Relaxed structures from a DFT study of interstitial Li in SiO2 (P3221)

They can include metastable forms and reference structures, such as a clean host or a free molecule. Learned potentials proposed many of the starting structures, and made any amorphous part.

A periodic cell (LiO96Si48, charge +1), relaxed in HSE06:
145
Lattice="-12.4556 4.3147 0 -2.4911 -12.9442 0 7.4733 4.3147 10.9336" pbc="T T T"
Si -6.179 -10.702 0.026
Si -8.664 -6.367 0.001
Si -6.177 -2.047 0.012
O -4.755 -10.44 0.726
O -12.193 -6.096 0.694
O -7.233 -6.094 0.688
O -2.249 -6.111 0.712
O -9.728 -1.816 0.676
O -12.219 2.519 0.694
O -7.257 2.457 0.708
O -4.771 -1.753 0.759
O -2.234 -11.106 1.104
O -4.743 -6.851 1.088
O -9.712 -6.835 1.135
O -12.215 -2.527 1.118
O -7.235 -2.522 1.135
O -2.251 -2.471 1.141
O -9.736 1.785 1.117
O -4.745 1.77 1.167
Si -3.648 -10.856 1.816
Si -11.143 -6.57 1.824
Si -6.16 -6.567 1.793
Si -1.182 -6.579 1.825
Si -8.677 -2.272 1.803
Si -3.674 -2.239 1.831
Si -11.161 2.056 1.819
Si -6.179 2.091 1.824
O -11.639 -7.936 2.519
O -6.655 -7.92 2.514
O -1.665 -7.939 2.537
O -9.15 -3.611 2.546
O 0.814 -3.621 2.527
O -1.6 0.706 2.538
O -4.146 -3.569 2.587
O -6.581 0.725 2.649
O -3.546 -9.719 2.947
O -11.019 -5.419 2.946
O -6.005 -5.409 2.905
O -1.056 -5.419 2.939
O -8.553 -1.074 2.895
O 1.427 -1.098 2.929
O -6.057 3.256 2.921
O -3.555 -1.031 2.951
Si -7.579 -8.609 3.634
Si -0.116 -4.322 3.642
Si -10.084 4.315 3.633
Si -2.598 -8.624 3.658
Si -10.086 -4.318 3.657
Si -5.09 -4.33 3.657
Si -7.655 -0.004 3.655
Li -5.057 -0.001 3.657
Si -2.489 0.001 3.652
O 1.438 1.098 4.348
O -8.498 -7.532 4.386
O -3.541 -7.529 4.366
O -6.063 -3.255 4.368
O -11.021 -3.218 4.365
O -1.053 -3.219 4.353
O -3.555 1.035 4.35
O -8.558 1.065 4.409
O -6.583 -0.73 4.666
O -9.151 3.603 4.743
O -4.134 3.58 4.699
O -1.672 -9.329 4.773
O -9.141 -5.01 4.765
O -4.163 -5.016 4.776
O 0.817 -5.01 4.761
O -1.606 -0.706 4.77
Si -8.652 -6.362 5.487
Si -3.678 -6.379 5.486
Si 1.291 -6.372 5.474
Si -6.187 -2.105 5.48
Si -1.16 -2.088 5.49
Si -8.67 2.27 5.494
Si -3.66 2.253 5.461
Si 1.315 2.251 5.468
O -4.756 -1.799 6.15
O -7.221 2.526 6.145
O -2.229 2.476 6.139
O -7.23 -6.083 6.187
O -2.259 -6.108 6.193
O -9.741 -1.77 6.175
O 0.25 -1.836 6.211
O 2.74 2.514 6.166
O -4.751 1.784 6.545
O -4.751 -6.843 6.597
O 0.233 -6.835 6.596
O -7.272 -2.484 6.584
O -2.267 -2.517 6.574
O 2.749 -2.497 6.635
O 0.254 1.774 6.588
O -7.226 6.116 6.603
Si -6.171 -6.567 7.304
Si -1.188 -6.573 7.305
Si -3.687 -2.261 7.285
Si 1.318 -2.266 7.341
Si -8.697 -2.238 7.306
Si -1.17 2.036 7.286
Si -6.168 2.058 7.276
Si 3.797 2.055 7.294
O -6.658 0.681 7.948
O -1.669 -7.939 8.011
O 3.277 -7.921 7.998
O -4.177 -3.624 7.98
O 0.854 -3.635 8.048
O -1.674 0.681 7.99
O 3.31 0.686 7.99
O -4.184 5.014 7.998
O -6.036 -5.42 8.428
O -1.05 -5.416 8.419
O 3.917 -5.408 8.425
O -3.563 -1.097 8.388
O 1.431 -1.096 8.443
O -6.029 3.2 8.398
O -1.054 3.204 8.389
O 3.912 3.208 8.417
Si 2.358 -8.631 9.116
Si -5.094 -4.313 9.117
Si -0.117 -4.321 9.138
Si -7.577 0.011 9.097
Si -2.621 -0.003 9.106
Si 2.387 0.007 9.124
Si -5.109 4.313 9.116
Si -0.129 4.309 9.108
O 1.417 -7.544 9.846
O -6.023 -3.203 9.817
O -1.062 -3.211 9.821
O 3.955 -3.188 9.793
O -3.566 1.104 9.792
O 1.465 1.122 9.834
O -6.063 5.399 9.832
O -1.085 5.406 9.799
O -4.15 -5.006 10.229
O -6.623 -0.673 10.203
O -1.698 -0.695 10.23
O 3.328 -0.674 10.242
O -4.173 3.622 10.231
O 0.791 3.627 10.249
O 5.802 3.622 10.219
O 0.782 -5.025 10.28
Si 3.809 -2.051 10.926
Si -6.142 -2.032 10.919
Si -3.691 2.25 10.921
Si 6.287 2.262 10.926
Si -1.212 6.556 10.919

A periodic cell (LiO96Si48, charge +1), relaxed in DD-r2SCAN (41.7% exact exchange):
145
Lattice="-12.2604 4.2471 0 -2.4521 -12.7414 0 7.3562 4.2471 10.7833" pbc="T T T"
Si -6.076 -10.511 0.026
Si -6.072 -1.989 0.008
O -11.956 -5.996 0.638
O -7.076 -5.995 0.64
O -9.532 -1.79 0.622
O -7.101 2.428 0.647
O -11.983 2.48 0.644
O -4.639 -10.274 0.677
O -2.169 -6.01 0.66
O -4.65 -1.721 0.705
O -2.152 -10.927 1.121
O -9.517 -6.731 1.15
O -4.625 -6.745 1.109
O -11.98 -2.492 1.132
O -9.538 1.756 1.138
O -7.077 -2.48 1.155
O -2.172 -2.442 1.156
O -4.633 1.742 1.187
Si -3.577 -10.709 1.787
Si -10.96 -6.49 1.791
Si -6.056 -6.49 1.767
Si -1.154 -6.501 1.795
Si -8.533 -2.263 1.772
Si -3.605 -2.228 1.8
Si -10.976 1.999 1.791
Si -6.081 2.037 1.793
O -11.485 -7.856 2.437
O -6.581 -7.844 2.433
O 0.777 -3.61 2.449
O -1.668 -7.86 2.456
O -9.033 -3.606 2.463
O -4.112 -3.556 2.506
O -1.589 0.648 2.457
O -6.514 0.67 2.566
O -3.518 -9.611 2.945
O -10.877 -5.379 2.94
O -5.942 -5.374 2.908
O -1.065 -5.38 2.934
O -8.458 -1.105 2.891
O -3.516 -1.055 2.94
O 1.375 -1.124 2.926
O -5.998 3.162 2.918
Si -7.494 -8.477 3.579
Si -2.586 -8.49 3.604
Si -9.959 -4.253 3.601
Si -5.041 -4.265 3.605
Si -0.142 -4.258 3.588
Si -7.574 -0.008 3.601
Li -5.001 -0.003 3.602
Si -2.466 -0.002 3.597
Si -9.956 4.248 3.578
O -1.065 -3.13 4.249
O 1.386 1.124 4.243
O -8.397 -7.372 4.281
O -3.514 -7.371 4.264
O -6 -3.168 4.272
O -10.877 -3.126 4.259
O -8.46 1.091 4.306
O -3.515 1.053 4.253
O -6.514 -0.682 4.638
O -1.667 -9.138 4.742
O -9.025 -4.887 4.735
O -4.119 -4.893 4.745
O 0.779 -4.889 4.732
O -1.595 -0.654 4.742
O -9.032 3.595 4.713
O -4.097 3.562 4.668
Si -3.605 -6.255 5.407
Si 1.285 -6.25 5.393
Si -8.505 -6.238 5.407
Si -6.084 -2.054 5.406
Si -1.126 -2.037 5.411
Si -3.589 2.237 5.381
Si 1.307 2.24 5.388
Si -8.522 2.26 5.413
O -4.638 -1.77 6.022
O -9.536 -1.743 6.043
O -2.149 2.442 6.016
O -7.059 2.487 6.011
O 2.745 2.474 6.039
O -7.068 -5.988 6.055
O -2.171 -6.013 6.062
O 0.297 -1.814 6.083
O -4.626 -6.733 6.544
O 0.282 -6.73 6.542
O -7.11 -2.453 6.542
O -2.186 -2.484 6.518
O -4.629 1.749 6.489
O 0.296 1.746 6.53
O -7.065 6.022 6.549
O 2.758 -2.456 6.582
Si -6.062 -6.486 7.197
Si -1.154 -6.493 7.2
Si -3.619 -2.25 7.178
Si 1.315 -2.254 7.238
Si -8.551 -2.225 7.205
Si -6.06 2.003 7.168
Si -1.139 1.981 7.182
Si 3.749 2 7.191
O -4.139 -3.61 7.827
O -6.584 0.632 7.795
O -1.671 0.627 7.838
O 3.236 0.634 7.842
O -4.139 4.893 7.842
O -1.665 -7.855 7.861
O 3.195 -7.835 7.851
O 0.825 -3.621 7.901
O -5.976 -5.372 8.343
O -1.06 -5.369 8.334
O 3.823 -5.357 8.343
O -3.534 -1.122 8.304
O -5.963 3.112 8.311
O -1.064 3.114 8.308
O 3.821 3.118 8.336
O 1.381 -1.116 8.36
Si 2.287 -8.495 8.991
Si -0.142 -4.252 9.01
Si -5.049 -4.242 8.984
Si -7.491 0.017 8.966
Si -2.608 -0.003 8.975
Si 2.319 0.01 8.996
Si -5.057 4.246 8.983
Si -0.156 4.244 8.98
O -5.96 -3.105 9.635
O -1.071 -3.118 9.642
O 3.861 -3.092 9.615
O -3.54 1.126 9.613
O -1.1 5.363 9.622
O 1.36 -7.385 9.675
O 1.41 1.148 9.654
O -5.993 5.357 9.651
O -4.12 -4.885 10.12
O -6.546 -0.612 10.093
O -1.696 -0.641 10.124
O 3.246 -0.618 10.14
O -4.132 3.606 10.12
O 0.75 3.616 10.146
O 5.683 3.608 10.116
O 0.742 -4.904 10.178
Si -6.035 -1.97 10.761
Si -1.162 -1.996 10.78
Si 3.758 -1.993 10.773
Si -3.624 2.236 10.763
Si 6.198 2.249 10.772
Si -1.187 6.478 10.762

A periodic cell (LiO96Si48, charge +1), relaxed in r2SCAN:
145
Lattice="-12.2978 4.2601 0 -2.4596 -12.7802 0 7.3787 4.2601 10.8319" pbc="T T T"
Si -6.089 -10.534 0.029
Si -6.082 -1.984 0.01
O -11.96 -6.005 0.613
O -7.068 -6.004 0.619
O -2.145 -6.018 0.637
O -9.53 -1.789 0.596
O -11.988 2.497 0.623
O -7.093 2.456 0.62
O -4.626 -10.297 0.657
O -4.632 -1.716 0.684
O -2.125 -10.966 1.149
O -4.609 -6.775 1.141
O -9.516 -6.761 1.178
O -11.986 -2.508 1.161
O -7.068 -2.49 1.188
O -2.146 -2.468 1.182
O -4.623 1.738 1.217
O -9.534 1.754 1.169
Si -3.577 -10.75 1.795
Si -10.986 -6.519 1.798
Si -6.067 -6.521 1.776
Si -1.149 -6.53 1.802
Si -8.554 -2.28 1.779
Si -3.604 -2.248 1.807
Si -11 1.996 1.8
Si -6.098 2.038 1.798
O -11.525 -7.906 2.425
O -6.606 -7.898 2.422
O -1.676 -7.911 2.443
O -9.063 -3.648 2.449
O -11.52 0.61 2.438
O -1.587 0.62 2.445
O -4.128 -3.598 2.493
O -6.551 0.648 2.551
O -5.985 -5.41 2.947
O -8.519 -1.125 2.926
O -3.55 -9.658 2.98
O -10.934 -5.411 2.973
O -1.09 -5.413 2.969
O -3.534 -1.077 2.972
O 1.358 -1.144 2.963
O -6.042 3.155 2.954
Si -7.531 -8.5 3.595
Si -2.606 -8.513 3.619
Si -10.002 -4.264 3.615
Si -5.07 -4.277 3.622
Si -0.154 -4.269 3.604
Si -7.621 -0.005 3.616
Li -5.027 -0.001 3.616
Si -2.473 -0.001 3.614
Si -9.999 4.265 3.594
O -1.09 -3.117 4.242
O 1.366 1.151 4.237
O -8.45 -7.372 4.274
O -3.548 -7.371 4.256
O -6.043 -3.157 4.266
O -10.934 -3.113 4.25
O -8.52 1.117 4.301
O -3.535 1.078 4.252
O -6.55 -0.656 4.683
O -4.117 3.606 4.716
O -1.678 -9.133 4.788
O -9.062 -4.87 4.781
O -4.137 -4.876 4.791
O 0.775 -4.872 4.779
O -1.596 -0.624 4.79
O -9.066 3.641 4.762
Si -3.611 -6.262 5.43
Si 1.294 -6.258 5.417
Si -8.529 -6.245 5.431
Si -6.102 -2.051 5.432
Si -1.122 -2.034 5.436
Si -8.545 2.281 5.439
Si -3.593 2.257 5.409
Si 1.315 2.26 5.413
O -4.63 -1.764 6.027
O -9.538 -1.739 6.047
O -7.055 2.503 6.012
O -2.131 2.468 6.028
O 2.778 2.494 6.046
O -7.064 -5.997 6.057
O -2.15 -6.021 6.066
O 0.328 -1.813 6.088
O -4.618 1.74 6.54
O -4.614 -6.764 6.594
O 0.31 -6.762 6.593
O -7.106 -2.477 6.599
O -2.167 -2.504 6.568
O 2.796 -2.471 6.639
O 0.322 1.742 6.582
O -7.063 6.029 6.602
Si -6.077 -6.517 7.227
Si -1.152 -6.525 7.232
Si -3.626 -2.269 7.208
Si -8.574 -2.245 7.239
Si -6.075 1.998 7.198
Si -1.138 1.978 7.217
Si 3.764 1.995 7.225
Si 1.325 -2.274 7.274
O -4.16 -3.652 7.835
O -6.614 0.605 7.805
O -1.682 0.599 7.849
O -4.156 4.876 7.849
O -1.675 -7.91 7.872
O 3.196 -7.89 7.864
O 0.825 -3.664 7.916
O 3.238 0.606 7.855
O -6.021 -5.408 8.401
O -1.087 -5.406 8.396
O 3.81 -5.394 8.405
O -3.567 -1.147 8.365
O 1.361 -1.139 8.423
O -6.006 3.102 8.369
O -1.088 3.101 8.375
O 3.808 3.105 8.4
Si 2.28 -8.524 9.035
Si -5.081 -4.256 9.021
Si -7.528 0.016 9.006
Si -2.627 -0.006 9.014
Si 2.312 0.009 9.038
Si -5.083 4.256 9.02
Si -0.167 4.256 9.022
Si -0.154 -4.268 9.052
O 3.848 -3.085 9.638
O -3.574 1.143 9.633
O -1.124 5.397 9.644
O 1.339 -7.393 9.699
O -6.003 -3.096 9.652
O -1.096 -3.112 9.663
O 1.389 1.168 9.677
O -6.029 5.391 9.67
O -4.14 -4.871 10.185
O 0.74 -4.892 10.248
O -6.568 -0.584 10.159
O -1.703 -0.615 10.191
O 3.252 -0.592 10.209
O -4.146 3.642 10.184
O 5.697 3.646 10.186
O 0.752 3.658 10.216
Si -6.044 -1.965 10.806
Si -1.157 -1.993 10.829
Si 3.777 -1.989 10.822
Si -3.627 2.25 10.809
Si 6.228 2.264 10.82
Si -1.185 6.511 10.809
